Relaxed structures from a DFT study of these cases:
- an O vacancy with 2 N in place of 2 O beside it near the interface of amorphous SiO2 on amorphous InGaZnO4 (model 2)
- an O vacancy near the interface of amorphous SiO2 on amorphous InGaZnO4 (model 2)

They can include metastable forms and reference structures, such as a clean host or a free molecule. Learned potentials proposed many of the starting structures, and made any amorphous part.

A periodic cell (Ga20In20N2O147Si35Zn20, charge -2), relaxed in r2SCAN:
244
Lattice="11 0 0 0 11 0 0 0 26.7144" pbc="T T T"
In 8.069 5.253 0.034
O 1.162 7.036 0.009
O 3.413 9.12 0.108
In 10.788 9.399 0.1
Zn 9.016 1.724 0.299
N 7.582 3.11 0.446
Zn 5.754 0.261 0.684
O 6.63 6.778 0.692
Zn 10.704 3.885 0.842
O 9.431 10.912 0.84
O 6.551 9.432 0.898
Zn 2.58 7.647 1.25
Ga 2.511 10.572 1.156
O 9.788 8.271 1.505
O 3.888 6.355 1.726
O 4.178 0.039 1.814
Zn 2.432 2.596 1.781
Zn 10.729 6.609 1.76
O 1.39 9.26 1.815
N 9.172 5.361 1.937
O 1.199 4.146 2.082
O 1.545 0.931 2.225
O 9.895 2.539 2.191
Zn 10.524 0.689 2.348
In 8.263 9.45 2.278
In 5.701 6.687 2.596
In 8.025 3.492 2.686
O 1.308 6.87 2.936
O 3.619 3.405 2.996
In 2.779 5.32 3.207
O 7.41 7.739 3.393
O 6.696 2.118 3.515
Ga 4.599 10.281 3.459
O 6.814 5.152 3.631
Ga 1.525 8.591 3.635
O 9.033 10.934 3.553
Ga 8.649 6.153 3.655
O 3.476 8.816 3.722
O 6.43 10.271 3.73
In 0.122 3.536 3.795
Zn 4.879 2.462 4.041
Zn 1.973 0.791 4.204
O 4.446 6.303 4.432
O 3.892 0.669 4.489
Ga 7.405 0.734 4.506
O 9.3 4.176 4.501
O 0.909 10.057 4.619
O 0.482 1.81 4.813
O 9.781 6.994 4.813
Zn 10.205 0.244 5.148
O 1.614 4.699 5.121
Zn 6.91 8.675 5.104
Ga 5.817 5.198 5.286
Ga 3.701 7.782 5.433
O 1.757 7.809 5.541
O 4.656 3.713 5.647
O 8.701 1.39 5.702
O 5.044 9.076 5.925
In 0.211 6.342 6.122
O 8.227 9.648 6.138
O 6.204 1.01 6.248
Ga 2.852 3.707 6.171
O 6.637 6.78 6.165
In 9.121 3.304 6.445
O 7.122 4.277 6.392
In 4.306 0.147 6.519
Ga 1.096 9.492 6.466
O 2.668 1.876 6.598
O 3.93 6.803 7.049
O 0.033 10.988 6.974
Zn 6.173 2.77 7.217
Zn 7.877 0.435 7.307
O 9.578 5.32 7.322
Ga 7.764 5.84 7.313
O 2.714 9.889 7.255
Ga 0.966 1.519 7.35
O 10.932 3.024 7.532
Zn 5.56 7.814 7.467
O 10.866 8.364 7.483
Ga 9.051 8.865 7.535
O 2.837 4.201 7.941
O 8.058 2.31 8.147
O 1.074 6.15 8.204
Ga 2.978 6.022 8.372
O 8.201 7.462 8.391
O 4.49 0.564 8.618
Zn 0.049 4.54 8.717
Zn 3.334 2.473 8.777
O 8.396 10.154 8.792
O 5.411 3.07 8.975
O 1.665 1.388 9.101
O 7.18 5.279 9.065
O 5.415 8.7 9.097
Ga 0.647 7.823 9.224
In 3.551 9.709 9.163
O 2.571 7.77 9.597
Ga 8.605 2.717 9.819
O 4.178 5.781 9.824
Ga 8.721 6.168 9.799
Ga 5.646 4.652 9.892
Zn 9.87 10.584 9.988
O 0.498 9.558 10.073
O 9.461 4.386 10.227
In 7.102 8.955 10.225
O 9.926 1.506 10.262
O 10.341 7.045 10.264
In 5.296 1.343 10.4
Ga 0.686 1.974 10.493
O 3.693 2.626 10.806
O 1.026 3.796 10.843
O 7.342 2.153 11.105
Ga 3.694 7.083 11.139
O 3.5 10.569 11.074
O 7.886 7.12 11.182
O 6.12 10.606 11.314
O 8.763 9.729 11.516
Ga 2.741 3.889 11.62
O 5.895 4.721 11.747
In 1.583 10.096 11.754
Zn 10.555 4.655 11.924
O 5.287 7.824 11.916
O 0.913 1.082 12.088
O 2.962 5.661 12.226
In 9.665 7.926 12.233
O 2.708 8.252 12.324
In 7.696 0.402 12.381
Zn 6.891 3.364 12.671
In 4.444 9.634 12.722
In 6.686 6.396 12.752
O 10.759 6.27 12.89
Zn 1.459 7.004 13.14
O 0.286 9.04 13.312
O 2.621 3.369 13.404
O 6.204 1.788 13.5
O 10.335 3.421 13.631
O 8.059 4.691 13.563
O 8.157 7.547 13.843
O 2.412 10.496 13.827
O 8.964 0.674 13.891
In 0.97 2.066 13.865
In 3.48 5.033 14.227
O 5.575 10.42 14.235
O 5.288 6.157 14.433
Si 1.124 9.819 14.495
Si 9.163 4.047 14.588
Si 5.617 0.943 14.76
O 0.151 0.013 15.051
O 2.163 6.431 15.058
O 4.16 1.502 15.23
Si 9.513 10.932 15.178
Si 8.151 8.058 15.371
O 8.951 9.446 15.388
O 8.294 2.982 15.461
O 1.633 2.438 15.722
Si 5.292 7.169 15.729
O 4.014 8.161 15.663
O 9.838 4.959 15.777
O 6.587 8.092 15.826
O 1.434 8.852 15.754
Si 2.498 7.683 16.04
O 6.583 1.109 16.073
Si 3.157 2.364 16.129
O 3.873 3.932 16.157
O 9.172 0.736 16.533
Si 7.972 1.811 16.515
O 8.838 7.176 16.524
O 5.097 6.155 16.986
Si 9.367 5.776 17.095
Si 4.636 4.677 17.435
O 2.483 7.365 17.615
O 3.143 1.87 17.661
O 5.896 3.821 17.89
O 8.206 5.014 17.932
O 7.961 2.371 18.033
O 10.525 6.107 18.177
O 0.705 0.699 18.369
Si 7.377 3.775 18.551
O 3.601 4.733 18.648
Si 1.984 1.671 18.764
O 1.369 3.088 19.243
Si 2.553 7.782 19.174
O 9.78 9.707 19.236
O 2.955 9.33 19.377
Si 10.802 10.964 19.518
Si 10.819 6.452 19.739
O 1.131 7.386 19.812
O 2.838 0.944 19.943
O 3.656 6.937 19.987
O 7.342 3.808 20.16
Si 3.75 5.339 20.152
O 9.927 1.068 20.338
O 0.046 5.025 20.501
O 9.674 7.366 20.455
O 0.906 10.347 20.54
Si 2.501 10.453 20.467
Si 1.2 3.883 20.647
Si 9.249 8.926 20.61
O 5.171 5.048 20.776
O 2.57 4.674 21.015
O 7.66 8.99 20.969
Si 6.484 4.39 21.42
O 7.757 0.497 21.841
Si 9.381 0.534 21.784
O 0.973 2.73 21.753
O 9.797 9.921 21.824
O 3.097 10.238 21.922
O 7.294 5.548 22.164
O 5.602 9.889 22.248
Si 7.196 9.988 22.203
O 6.017 3.217 22.414
O 10.024 1.454 22.937
Si 4.305 10.56 22.931
O 4.586 1.134 23.071
Si 0.429 2.24 23.194
O 9.516 4.998 23.362
O 8.724 7.407 23.422
Si 8.156 5.884 23.501
Si 5.238 2.499 23.628
O 7.764 9.729 23.696
O 1.339 1.273 24.129
O 0.418 3.542 24.108
O 3.975 3.376 24.192
O 0.823 6.057 24.294
O 3.904 9.93 24.349
Si 8.773 8.677 24.436
Si 10.679 4.916 24.464
O 6.267 2.239 24.845
O 7.359 5.55 24.833
O 3.009 7.437 24.826
O 10.216 9.216 24.846
Si 1.917 6.398 25.441
Si 3.916 8.673 25.371
O 5.462 8.206 25.459
Si 3.516 3.621 25.73
Si 1.207 1.443 25.763
O 8.06 8.226 25.825
O 2.707 5.004 25.856
O 10.116 4.908 25.977
O 10.881 2.137 26.337
O 2.504 2.401 26.293
O 1.423 10.949 26.364
Si 6.162 2.416 26.501
Si 6.634 8.166 26.566
O 4.836 3.449 26.668

A periodic cell (Ga20In20N2O147Si35Zn20, charge -2), relaxed in r2SCAN:
244
Lattice="11 0 0 0 11 0 0 0 26.7144" pbc="T T T"
Si 6.142 8.152 0.13
In 10.852 9.302 0.239
Zn 9.013 1.649 0.345
In 8.949 6.593 0.387
N 7.197 2.596 0.457
O 6.885 6.774 0.59
Zn 10.626 4.023 0.919
O 9.555 10.848 0.855
Ga 2.555 10.752 1.024
Zn 2.548 7.679 1.179
Zn 5.826 1.548 1.41
O 4.352 0.328 1.603
O 9.69 8.195 1.621
O 5.914 8.893 1.561
O 3.926 6.441 1.673
Zn 2.428 2.706 1.817
O 1.431 9.396 1.782
O 9.705 2.597 2.07
O 1.183 4.224 2.14
N 9.267 5.407 2.12
O 1.663 1.006 2.16
In 8.142 9.463 2.422
Zn 10.584 0.845 2.481
In 7.898 3.629 2.483
In 5.706 6.865 2.628
Zn 10.672 6.784 2.721
O 3.831 3.511 2.774
O 1.522 7.036 2.917
In 2.868 5.357 3.166
Ga 4.709 10.345 3.19
O 6.598 2.081 3.281
O 9.003 10.998 3.533
O 6.731 5.157 3.627
O 7.49 7.701 3.566
Ga 1.725 8.771 3.619
O 3.613 8.921 3.644
In 0.003 3.688 3.804
O 6.48 10.318 3.757
Ga 8.517 6.031 3.885
Zn 4.8 2.496 4.082
Zn 2.01 0.909 4.27
O 0.272 1.744 4.335
O 3.971 0.669 4.365
O 4.46 6.376 4.422
Ga 7.401 0.836 4.478
O 9.14 4.208 4.534
O 10.023 6.897 4.634
O 0.976 10.138 4.622
O 1.596 4.74 5.069
Zn 10.153 0.228 5.158
Zn 6.917 8.726 5.206
Ga 5.76 5.234 5.329
Ga 3.75 7.817 5.461
O 1.847 7.888 5.526
O 4.581 3.747 5.587
O 8.695 1.475 5.675
O 5.078 9.081 5.983
Ga 2.781 3.705 6.129
O 8.353 9.668 6.105
O 6.227 1.072 6.185
In 0.308 6.388 6.192
O 6.667 6.813 6.186
O 2.465 1.854 6.254
In 4.351 0.138 6.434
In 9.095 3.372 6.495
O 7.043 4.315 6.451
Ga 1.133 9.548 6.457
O 0.027 0.039 6.944
O 3.989 6.745 7.042
O 2.742 9.958 7.238
Zn 7.934 0.479 7.287
Zn 6.199 2.755 7.295
O 9.567 5.4 7.309
Ga 0.962 1.554 7.37
O 10.985 3.112 7.441
Ga 7.738 5.873 7.382
Zn 5.558 7.814 7.536
O 10.934 8.379 7.467
Ga 9.117 8.902 7.557
O 2.867 4.143 7.904
O 8.083 2.352 8.153
O 1.14 6.154 8.233
Ga 3.035 5.97 8.376
O 8.216 7.534 8.438
O 4.507 0.659 8.554
Zn 3.441 2.518 8.832
Zn 0.105 4.543 8.776
O 8.473 10.222 8.761
O 1.754 1.457 9.038
O 5.489 3.077 9.058
O 7.21 5.337 9.127
O 5.438 8.788 9.11
In 3.555 9.8 9.158
Ga 0.735 7.871 9.252
O 2.655 7.798 9.604
Ga 8.651 2.742 9.836
Ga 8.793 6.201 9.837
O 4.181 5.73 9.853
Zn 9.992 10.609 9.949
Ga 5.698 4.665 9.96
O 0.665 9.637 10.028
O 10.024 1.548 10.097
O 9.507 4.416 10.243
In 7.206 8.964 10.164
O 10.39 7.132 10.257
Ga 0.758 2.036 10.438
In 5.298 1.316 10.464
O 3.703 2.661 10.838
O 1.062 3.87 10.769
Ga 3.708 7.127 11.124
O 3.583 10.685 11.083
O 7.455 2.146 11.155
O 7.946 7.135 11.225
O 6.231 10.574 11.317
O 8.901 9.762 11.459
Ga 2.767 3.986 11.588
O 5.944 4.705 11.811
In 1.652 10.18 11.808
O 5.336 7.763 11.863
O 0.886 1.133 12.007
Zn 10.601 4.606 12.001
O 2.954 5.757 12.222
In 9.7 7.941 12.269
In 7.839 0.4 12.36
O 2.782 8.39 12.374
In 4.644 9.619 12.588
Zn 6.914 3.321 12.729
In 6.726 6.385 12.779
O 10.809 6.273 12.878
Zn 1.484 7.096 13.131
O 0.302 9.061 13.332
O 2.617 3.461 13.368
O 6.218 1.701 13.462
O 10.373 3.247 13.609
O 8.083 4.528 13.74
In 1.165 1.975 13.864
O 8.188 7.502 13.883
O 2.092 10.867 13.942
In 3.489 5.1 14.221
O 8.408 10.938 14.213
O 5.317 10.416 14.309
O 5.295 6.231 14.448
Si 9.24 3.817 14.649
Si 0.957 9.923 14.569
Si 5.532 0.942 14.728
O 2.158 6.51 15.021
O 4.11 1.641 15.136
O 10.861 10.949 15.192
Si 9.302 10.553 15.45
O 8.506 2.656 15.541
Si 8.136 7.828 15.461
Si 5.286 7.264 15.729
O 4.005 8.24 15.665
O 1.653 2.553 15.753
O 9.959 4.723 15.824
O 6.584 8.19 15.809
O 1.45 8.949 15.76
O 9.209 8.975 15.802
Si 2.492 7.757 16.002
O 6.41 1.149 16.092
Si 3.182 2.463 16.14
O 3.933 4.013 16.175
O 8.414 6.633 16.503
Si 7.865 1.611 16.596
O 8.854 0.351 16.777
O 5.095 6.274 17.008
Si 9.41 5.533 17.104
Si 4.709 4.773 17.427
O 2.463 7.373 17.566
O 3.224 1.927 17.667
O 6.034 4.007 17.864
O 10.569 6.227 18.008
O 7.78 2.182 18.113
O 8.572 4.665 18.183
O 0.797 0.739 18.325
Si 7.413 3.65 18.63
O 3.671 4.758 18.648
Si 2.072 1.702 18.767
Si 2.54 7.839 19.099
O 9.874 9.713 19.097
O 1.43 3.094 19.278
O 2.967 9.385 19.273
Si 10.871 10.977 19.428
Si 10.827 6.514 19.584
O 1.105 7.484 19.744
O 3.631 7.013 19.944
O 2.902 0.957 19.964
Si 3.76 5.425 20.121
O 7.247 3.698 20.242
O 9.969 1.044 20.275
O 9.622 7.354 20.294
O 0.06 5.1 20.355
Si 9.266 8.925 20.42
Si 2.541 10.449 20.426
O 0.946 10.382 20.496
Si 1.209 3.981 20.611
O 5.196 5.202 20.761
O 7.669 9.04 20.754
O 2.58 4.764 20.991
Si 6.255 4.198 21.417
Si 9.49 0.433 21.71
O 9.843 9.818 21.685
O 0.875 2.965 21.806
O 7.876 0.462 21.859
O 3.118 10.084 21.871
O 5.485 2.953 22.08
Si 7.257 9.96 22.058
O 5.668 10.066 22.088
O 6.966 5.04 22.572
O 10.195 1.22 22.902
Si 4.321 10.468 22.868
O 4.242 1.03 23.215
Si 0.237 2.426 23.179
Si 4.901 2.455 23.499
O 7.872 9.435 23.463
O 9.153 5.756 23.67
O 10.447 3.618 23.877
Si 7.576 5.604 23.939
O 3.769 3.48 24.084
O 1.344 1.848 24.189
O 0.713 5.956 24.18
O 4.242 9.683 24.247
O 7.142 7.114 24.288
Si 10.372 5.103 24.479
O 6.075 2.35 24.617
O 2.706 7.617 24.564
Si 7.95 8.471 24.749
O 7.223 4.62 25.186
Si 1.741 6.536 25.291
Si 3.74 8.612 25.328
O 9.373 8.127 25.459
Si 3.46 3.869 25.64
Si 1.212 1.729 25.814
O 2.633 5.238 25.77
Si 6.405 3.37 25.874
O 4.945 7.689 25.865
O 7.068 9.149 25.942
O 10.059 5.097 26.06
O 1.448 0.193 26.244
O 10.857 2.366 26.374
O 2.535 2.67 26.351
O 4.909 3.888 26.374
O 1.05 7.289 26.552
O 3.195 9.272 26.677

A periodic cell (Ga20In20N2O147Si35Zn20, charge +4), relaxed in r2SCAN:
244
Lattice="11 0 0 0 11 0 0 0 26.7144" pbc="T T T"
In 9.015 6.713 0.046
Si 6.324 8.281 0.056
O 3.278 9.212 0.06
Zn 8.899 1.528 0.247
In 10.916 9.324 0.192
N 7.115 2.468 0.397
Zn 10.876 3.694 0.605
O 6.984 6.899 0.666
O 9.489 10.812 0.952
Ga 2.525 10.661 1.06
Zn 2.544 7.645 1.152
Zn 5.714 1.458 1.289
O 6.064 9.111 1.443
O 9.644 8.149 1.521
O 3.972 6.462 1.632
O 4.25 0.351 1.654
Zn 2.461 2.622 1.677
N 8.977 5.257 1.772
O 1.427 9.321 1.86
O 1.176 4.163 1.99
O 1.607 0.976 2.129
O 9.682 2.736 2.088
In 7.661 3.534 2.295
In 8.12 9.637 2.275
Zn 10.52 0.852 2.494
O 9.906 5.38 2.573
In 5.698 7.052 2.563
O 3.761 3.491 2.715
Zn 10.709 7.305 2.836
O 1.558 7.001 3.012
In 2.901 5.348 3.082
O 6.442 2.133 3.235
Ga 4.708 10.42 3.226
O 7.407 7.997 3.527
O 8.969 0.054 3.59
O 7.018 5.218 3.601
O 3.789 8.874 3.641
In 0.102 3.578 3.685
Ga 1.911 8.728 3.688
O 6.469 10.501 3.733
Zn 4.668 2.495 4.063
Zn 1.983 0.831 4.251
O 0.284 1.698 4.33
O 4.54 6.345 4.345
O 3.933 0.67 4.425
Ga 8.146 6.556 4.429
Ga 7.382 1.034 4.482
O 9.939 6.881 4.577
O 1.062 10.069 4.625
O 1.502 4.687 5.029
O 8.759 2.066 5.224
Zn 6.913 9.143 5.178
Zn 9.988 0.383 5.265
Ga 5.75 5.184 5.302
O 4.5 3.772 5.531
Ga 3.911 7.767 5.513
O 1.996 7.838 5.587
O 6.909 6.731 5.809
O 5.157 9.12 6.063
O 6.324 1.076 6.202
Ga 2.73 3.718 6.163
In 0.332 6.408 6.167
O 8.39 9.94 6.18
O 2.491 1.873 6.312
O 7.021 4.291 6.432
In 4.336 0.197 6.493
Ga 1.122 9.57 6.459
In 9.153 3.322 6.776
O 9.516 5.386 6.844
O 0.006 0.087 6.894
O 4.348 6.681 7.014
Zn 6.235 2.757 7.324
Ga 7.766 5.881 7.321
O 2.709 10.033 7.264
Ga 1.014 1.499 7.443
O 10.86 8.381 7.352
Zn 7.732 0.367 7.542
O 0.09 3.111 7.51
Zn 5.838 7.943 7.603
Ga 9.046 8.924 7.612
O 2.842 4.231 7.944
O 1.207 6.171 8.093
O 7.823 7.622 8.051
O 8.103 2.211 8.226
Ga 3.166 6.193 8.349
O 4.583 0.653 8.559
Zn 0.892 4.349 8.784
Zn 3.49 2.548 8.868
O 8.367 10.097 8.913
O 5.468 3.121 9.011
O 7.343 5.253 9.042
O 1.804 1.47 9.096
Ga 0.677 7.816 9.194
O 5.372 8.763 9.218
In 3.552 9.791 9.187
O 2.609 7.787 9.437
O 4.327 5.861 9.792
Ga 5.761 4.683 9.931
O 10.167 7.091 9.902
Ga 8.637 2.555 9.997
Ga 8.785 5.913 10.047
O 10.063 1.417 10.114
O 0.499 9.519 10.073
Zn 9.808 10.498 10.196
In 5.283 1.298 10.534
Ga 0.768 1.935 10.536
O 9.354 4.203 10.528
In 6.997 8.861 10.478
O 1.105 3.809 10.729
O 3.759 2.676 10.843
O 3.499 10.666 11.068
O 7.331 1.992 11.174
Ga 3.87 7.072 11.189
O 7.941 7.032 11.253
O 6.055 10.565 11.425
Ga 2.782 3.913 11.676
O 6.03 4.72 11.735
O 8.692 9.684 11.651
In 1.6 10.095 11.762
O 5.429 7.856 11.977
O 0.95 1.096 12.131
Zn 10.569 4.525 12.067
O 3.107 5.662 12.235
O 2.802 8.267 12.201
In 9.669 7.932 12.342
O 10.91 6.313 12.566
In 7.519 0.274 12.682
Zn 6.979 3.333 12.693
In 4.422 9.66 12.813
In 6.766 6.336 12.894
Zn 1.565 7.012 13.108
O 0.359 9.019 13.292
O 2.542 3.41 13.416
O 6.165 1.878 13.592
O 8.119 4.662 13.581
O 10.383 3.423 13.719
O 2.471 10.442 13.813
O 9.002 0.728 13.922
O 8.264 7.488 13.926
In 0.984 2.037 13.974
O 5.719 10.496 14.21
In 3.49 4.997 14.319
O 5.297 6.145 14.449
Si 1.157 9.813 14.507
Si 9.184 4.048 14.669
Si 5.64 0.999 14.862
O 0.19 0.036 15.017
O 2.164 6.463 14.99
Si 9.542 10.975 15.22
O 4.152 1.445 15.312
Si 8.188 8.084 15.437
O 8.976 9.481 15.36
O 8.333 3.001 15.552
O 4.019 8.165 15.622
Si 5.309 7.185 15.739
O 1.69 2.461 15.794
O 9.831 5.053 15.771
O 6.598 8.122 15.777
O 1.435 8.859 15.762
Si 2.504 7.686 16.024
O 6.619 1.144 16.152
Si 3.203 2.363 16.231
O 3.947 3.922 16.193
O 9.215 0.76 16.586
Si 8.009 1.839 16.624
O 8.84 7.245 16.631
O 5.128 6.181 16.995
Si 9.383 5.817 17.133
Si 4.67 4.713 17.485
O 2.477 7.333 17.579
O 3.218 1.915 17.766
O 5.913 3.872 18.006
O 8.242 5.041 17.978
O 7.98 2.409 18.134
O 10.593 6.091 18.159
O 0.755 0.781 18.375
Si 7.407 3.832 18.636
O 3.578 4.812 18.644
Si 2.035 1.718 18.846
Si 2.508 7.847 19.113
O 9.845 9.737 19.085
O 2.855 9.414 19.236
O 1.411 3.137 19.299
Si 10.807 0.019 19.456
Si 10.827 6.489 19.711
O 1.097 7.47 19.785
O 2.842 0.962 20.048
O 3.614 7.054 19.968
Si 3.725 5.464 20.126
O 9.843 1.07 20.27
O 7.374 3.937 20.265
O 9.626 7.377 20.369
Si 9.242 8.948 20.402
Si 2.453 10.439 20.433
O 0.057 5.1 20.54
O 0.858 10.429 20.553
Si 1.227 3.979 20.66
O 5.188 5.244 20.702
O 7.625 9.037 20.659
O 2.597 4.764 21.042
Si 6.304 4.364 21.405
Si 9.338 0.489 21.701
O 9.739 9.881 21.691
O 0.944 2.865 21.803
O 7.725 0.412 21.924
O 3.05 9.981 21.851
Si 7.186 9.866 21.991
O 5.636 3.076 22.108
O 5.607 9.824 22.179
O 6.859 5.313 22.61
Si 4.253 10.411 22.809
O 4.295 1.009 22.93
O 9.979 1.401 22.877
Si 0.313 2.279 23.136
O 7.847 9.199 23.342
Si 4.91 2.403 23.361
O 9.198 5.154 23.585
O 3.705 3.341 23.997
Si 7.665 5.444 23.968
O 1.261 1.347 24.085
O 0.097 3.531 24.136
O 0.627 6.109 24.223
O 4.035 9.851 24.306
Si 10.516 4.968 24.466
O 5.994 2.199 24.579
O 7.738 6.925 24.679
O 2.824 7.534 24.698
Si 8.231 8.512 24.694
O 7.116 4.505 25.188
Si 1.756 6.5 25.317
Si 3.794 8.664 25.342
O 9.722 8.354 25.362
Si 3.346 3.705 25.527
Si 1.132 1.439 25.689
O 2.511 5.074 25.732
O 5.166 7.896 25.737
Si 6.285 3.237 25.792
O 7.408 9.174 25.946
O 10.096 5.015 26.073
O 2.389 2.477 26.232
O 10.752 2.039 26.309
O 4.774 3.681 26.345
O 1.331 10.938 26.289
O 1.067 7.231 26.611

A periodic cell (Ga20In20N2O147Si35Zn20, charge +1, net moment 1 μB), relaxed in r2SCAN:
244
Lattice="11 0 0 0 11 0 0 0 26.7144" pbc="T T T"
Si 6.178 8.286 0.096
In 10.841 9.312 0.237
In 8.963 6.653 0.275
Zn 8.923 1.615 0.389
N 7.065 2.5 0.359
O 6.892 6.917 0.639
Zn 10.56 3.995 0.867
O 9.421 10.791 0.893
Ga 2.468 10.736 1.05
Zn 2.463 7.668 1.164
Zn 5.69 1.496 1.285
O 5.921 9.076 1.5
O 4.232 0.361 1.626
O 9.659 8.164 1.635
N 9.062 5.101 1.698
O 3.835 6.46 1.697
Zn 2.287 2.73 1.815
O 1.406 9.363 1.845
O 1.572 0.998 2.176
O 9.512 2.551 2.238
In 7.612 3.644 2.217
O 1.035 4.2 2.206
In 8.097 9.602 2.268
Zn 10.523 0.879 2.561
In 5.635 6.946 2.566
O 3.7 3.518 2.796
O 1.455 7.052 3.043
Zn 10.576 7.189 3.036
O 9.486 5.482 3.058
O 6.491 2.14 3.236
In 2.763 5.361 3.198
Ga 4.695 10.393 3.179
O 6.768 5.21 3.542
O 7.389 7.919 3.462
O 8.983 10.986 3.573
Ga 1.835 8.771 3.671
O 3.711 8.908 3.677
O 6.461 10.46 3.714
In 10.803 3.681 3.866
Zn 4.707 2.499 4.056
Zn 1.982 0.901 4.255
Ga 8.217 6.447 4.266
O 3.924 0.669 4.39
Ga 7.41 0.97 4.427
O 0.28 1.741 4.408
O 4.48 6.361 4.398
O 1.023 10.102 4.657
O 9.877 7.151 4.885
Zn 6.947 9.017 5.119
Zn 10.111 0.208 5.214
O 1.639 4.795 5.153
Ga 5.786 5.178 5.23
Ga 3.887 7.793 5.513
O 8.717 1.619 5.606
O 4.602 3.745 5.6
O 1.978 7.878 5.635
O 6.989 6.698 5.76
O 5.194 9.096 6.038
O 8.417 9.83 6.104
O 6.266 1.087 6.164
Ga 2.814 3.746 6.185
In 0.345 6.399 6.206
O 7.164 4.267 6.317
O 2.572 1.89 6.375
In 4.375 0.187 6.453
Ga 1.168 9.531 6.485
In 9.283 3.341 6.616
O 0.062 0.032 6.955
O 4.34 6.724 7.047
Zn 6.304 2.78 7.244
O 9.625 5.382 7.167
Zn 7.957 0.488 7.299
Ga 7.823 5.858 7.26
O 2.769 10.019 7.262
Ga 1.064 1.47 7.436
O 10.904 8.38 7.459
Ga 9.07 8.901 7.544
O 0.121 3.048 7.586
Zn 5.878 7.922 7.559
O 2.872 4.226 7.988
O 7.879 7.598 8.097
O 8.175 2.31 8.178
O 1.259 6.2 8.165
Ga 3.196 6.174 8.362
O 4.586 0.655 8.563
Zn 0.895 4.359 8.749
Zn 3.511 2.507 8.824
O 8.422 10.15 8.809
O 5.52 3.111 8.961
O 7.32 5.266 8.997
O 1.835 1.409 9.117
Ga 0.71 7.823 9.213
O 5.412 8.758 9.178
In 3.605 9.804 9.171
O 2.67 7.797 9.529
O 4.337 5.835 9.809
Ga 8.678 2.62 9.915
Ga 5.776 4.674 9.896
Ga 8.795 5.955 9.93
O 10.26 7.075 10.061
O 0.529 9.523 10.091
Zn 9.861 10.527 10.069
O 10.063 1.448 10.167
In 7.09 8.915 10.332
In 5.38 1.334 10.438
Ga 0.785 1.938 10.509
O 9.35 4.262 10.519
O 1.122 3.807 10.731
O 3.821 2.679 10.813
O 7.392 2.028 11.14
Ga 3.837 7.105 11.145
O 3.531 10.637 11.075
O 7.939 7.061 11.168
O 6.112 10.583 11.356
Ga 2.817 3.903 11.627
O 8.752 9.698 11.565
O 6.046 4.714 11.717
In 1.631 10.098 11.757
O 5.411 7.854 11.943
Zn 10.583 4.546 12.023
O 0.983 1.099 12.11
O 3.093 5.664 12.203
In 9.718 7.913 12.216
O 2.802 8.265 12.266
In 7.607 0.298 12.563
Zn 7.015 3.342 12.657
O 10.89 6.28 12.704
In 4.474 9.656 12.75
In 6.778 6.369 12.802
Zn 1.568 6.996 13.099
O 0.349 9.039 13.276
O 2.607 3.389 13.384
O 6.229 1.86 13.561
O 8.133 4.661 13.596
O 10.398 3.385 13.684
O 8.274 7.515 13.848
O 2.469 10.478 13.821
O 8.991 0.656 13.938
In 1.034 2.028 13.933
In 3.539 5.001 14.244
O 5.717 10.474 14.182
O 5.337 6.142 14.412
Si 1.166 9.81 14.484
Si 9.212 4.011 14.64
Si 5.674 0.976 14.806
O 0.202 0.018 15.04
O 2.207 6.425 14.989
Si 9.561 10.919 15.223
O 4.194 1.451 15.276
Si 8.211 8.041 15.377
O 9.043 9.413 15.411
O 8.36 2.96 15.532
O 4.049 8.155 15.606
Si 5.342 7.179 15.695
O 6.624 8.123 15.737
O 1.46 8.832 15.726
O 1.72 2.452 15.764
O 9.883 4.965 15.781
Si 2.535 7.668 15.989
O 6.631 1.105 16.121
O 3.981 3.919 16.147
Si 3.238 2.363 16.187
O 9.221 0.712 16.587
Si 8.021 1.794 16.59
O 8.803 7.136 16.561
O 5.174 6.174 16.96
Si 9.403 5.753 17.111
Si 4.699 4.707 17.434
O 2.506 7.328 17.552
O 3.242 1.921 17.731
O 5.938 3.861 17.962
O 8.3 4.972 18.008
O 7.973 2.352 18.108
O 10.612 6.097 18.122
O 0.8 0.742 18.332
Si 7.417 3.772 18.623
O 3.595 4.806 18.585
Si 2.065 1.697 18.812
Si 2.541 7.837 19.081
O 9.854 9.71 19.069
O 2.924 9.395 19.214
O 1.427 3.097 19.303
Si 10.851 10.976 19.415
Si 10.856 6.481 19.676
O 1.121 7.473 19.745
O 3.635 7.035 19.939
O 2.88 0.941 20.008
Si 3.759 5.444 20.072
O 9.924 1.051 20.229
O 7.35 3.823 20.251
O 9.65 7.355 20.337
Si 9.261 8.923 20.404
Si 2.506 10.418 20.409
O 0.104 5.094 20.496
O 0.91 10.371 20.492
O 5.241 5.235 20.598
Si 1.26 3.962 20.659
O 7.654 9.004 20.721
O 2.646 4.741 20.997
Si 6.262 4.285 21.37
Si 9.407 0.466 21.657
O 9.798 9.858 21.66
O 7.79 0.437 21.817
O 0.977 2.896 21.835
O 3.098 9.983 21.832
O 5.456 3.047 22.011
Si 7.233 9.911 22.022
O 5.646 9.926 22.155
O 6.815 5.174 22.59
O 10.058 1.321 22.841
Si 4.277 10.439 22.82
O 4.222 1.03 22.995
Si 0.238 2.376 23.157
Si 4.824 2.454 23.366
O 7.903 9.384 23.415
O 9.12 5.616 23.549
O 10.645 3.634 23.927
Si 7.561 5.581 23.939
O 3.64 3.389 24.023
O 0.668 6.094 24.11
O 1.209 1.637 24.217
O 4.105 9.822 24.286
Si 10.395 5.136 24.391
O 5.982 2.321 24.509
O 7.295 7.084 24.472
O 2.737 7.612 24.605
Si 8.032 8.522 24.744
O 7.16 4.574 25.169
Si 1.71 6.55 25.261
Si 3.708 8.683 25.335
O 9.473 8.24 25.472
Si 3.333 3.791 25.57
O 2.516 5.175 25.719
Si 1.064 1.646 25.831
Si 6.295 3.315 25.766
O 4.983 7.835 25.842
O 7.167 9.237 25.934
O 10.062 5.161 25.967
O 1.232 0.104 26.332
O 2.396 2.603 26.332
O 4.795 3.804 26.305
O 10.73 2.311 26.445
O 1.021 7.304 26.542
O 3.135 9.29 26.705
